Relaxed surfaces of Ni2Ge (P63/mmc)

Miller indices refer to the conventional cell with roughly a = 4.0 Å, c = 5.0 Å. A slab's termination, or an adsorbate's site, needn't be the most stable one. Unless it was free, the lattice is the bulk crystal's, which may come from another functional.

A (11-20) slab with H added as an adsorbate (Ge20HNi40), relaxed in RPBE with the first 36 atoms held:
61
Lattice="5.1461 7.0338 0 -5.1461 7.0338 0 0 0 22.1019" pbc="T T F"
Ge -3.86 5.617 5.557
Ge 1.287 5.617 5.557
Ge -1.287 8.451 5.557
Ge 3.86 8.451 5.557
Ni -1.287 6.063 5.692
Ni 3.86 6.063 5.692
Ni -3.86 8.004 5.692
Ni 1.287 8.004 5.692
Ni -2.573 3.517 5.937
Ni 0 3.517 5.937
Ni 2.573 3.517 5.937
Ni 0 10.551 5.937
Ge 1.287 2.287 7.689
Ge -1.287 4.747 7.689
Ge 1.287 9.321 7.689
Ge -1.287 11.78 7.689
Ni 0 0 7.807
Ni -1.287 2.33 7.826
Ni 1.287 4.704 7.826
Ni -2.573 7.034 7.807
Ni 0 7.034 7.807
Ni 2.573 7.034 7.807
Ni -1.287 9.364 7.826
Ni 1.287 11.738 7.826
Ni -2.573 3.517 9.801
Ni 0 3.517 9.801
Ni 2.573 3.517 9.801
Ge -3.86 5.861 9.801
Ni -1.287 5.861 9.801
Ge 1.287 5.861 9.801
Ni 3.86 5.861 9.801
Ni -3.86 8.206 9.801
Ge -1.287 8.206 9.801
Ni 1.287 8.206 9.801
Ge 3.86 8.206 9.801
Ni 0 10.551 9.801
Ni -0.002 0.011 11.783
Ni -1.315 2.362 11.77
Ni 1.287 4.707 11.764
Ni -2.571 7.045 11.783
Ni 0.002 7.053 11.835
Ni 2.571 7.053 11.835
Ni -1.258 9.395 11.77
Ni 1.287 11.731 11.789
Ge 1.287 2.297 11.912
Ge -1.3 4.762 11.932
Ge 1.287 9.333 11.866
Ge -1.273 11.796 11.932
Ni -0.002 3.554 13.654
Ni 2.575 3.554 13.654
Ni 0.023 10.485 13.751
Ni 2.55 10.485 13.751
Ni -1.332 6.061 13.93
Ni 3.905 6.061 13.93
Ni -3.86 8 13.915
Ni 1.287 8.107 13.948
Ge -3.86 5.622 14.038
Ge 1.287 5.68 14.005
Ge -1.366 8.438 14.004
Ge 3.939 8.438 14.004
H 1.287 9.689 14.653

A (11-20) slab with H added as an adsorbate (Ge20HNi40), relaxed in RPBE with the first 36 atoms held:
61
Lattice="5.1461 7.0338 0 -5.1461 7.0338 0 0 0 22.1019" pbc="T T F"
Ge -3.86 5.617 5.557
Ge 1.287 5.617 5.557
Ge -1.287 8.451 5.557
Ge 3.86 8.451 5.557
Ni -1.287 6.063 5.692
Ni 3.86 6.063 5.692
Ni -3.86 8.004 5.692
Ni 1.287 8.004 5.692
Ni -2.573 3.517 5.937
Ni 0 3.517 5.937
Ni 2.573 3.517 5.937
Ni 0 10.551 5.937
Ge 1.287 2.287 7.689
Ge -1.287 4.747 7.689
Ge 1.287 9.321 7.689
Ge -1.287 11.78 7.689
Ni 0 0 7.807
Ni -1.287 2.33 7.826
Ni 1.287 4.704 7.826
Ni -2.573 7.034 7.807
Ni 0 7.034 7.807
Ni 2.573 7.034 7.807
Ni -1.287 9.364 7.826
Ni 1.287 11.738 7.826
Ni -2.573 3.517 9.801
Ni 0 3.517 9.801
Ni 2.573 3.517 9.801
Ge -3.86 5.861 9.801
Ni -1.287 5.861 9.801
Ge 1.287 5.861 9.801
Ni 3.86 5.861 9.801
Ni -3.86 8.206 9.801
Ge -1.287 8.206 9.801
Ni 1.287 8.206 9.801
Ge 3.86 8.206 9.801
Ni 0 10.551 9.801
Ni 0 0.017 11.801
Ni -1.241 2.38 11.762
Ni 1.241 4.654 11.762
Ni -2.573 7.034 11.776
Ni 0 7.016 11.801
Ni 2.573 7.034 11.795
Ni -1.286 9.358 11.781
Ni 1.286 11.743 11.781
Ge 1.301 2.258 11.943
Ge -1.301 4.776 11.943
Ge 1.301 9.33 11.906
Ge -1.301 11.772 11.906
Ni 2.573 3.532 13.675
Ni 2.573 10.536 13.675
Ni 0 10.551 13.668
Ni 0 3.517 13.763
Ni 3.921 6.034 13.913
Ni -1.325 6.098 13.944
Ni -3.821 7.97 13.944
Ni 1.225 8.034 13.913
Ge 1.302 5.654 13.974
Ge 3.844 8.414 13.974
Ge -3.854 5.592 14.073
Ge -1.292 8.476 14.073
H 0 3.517 15.245
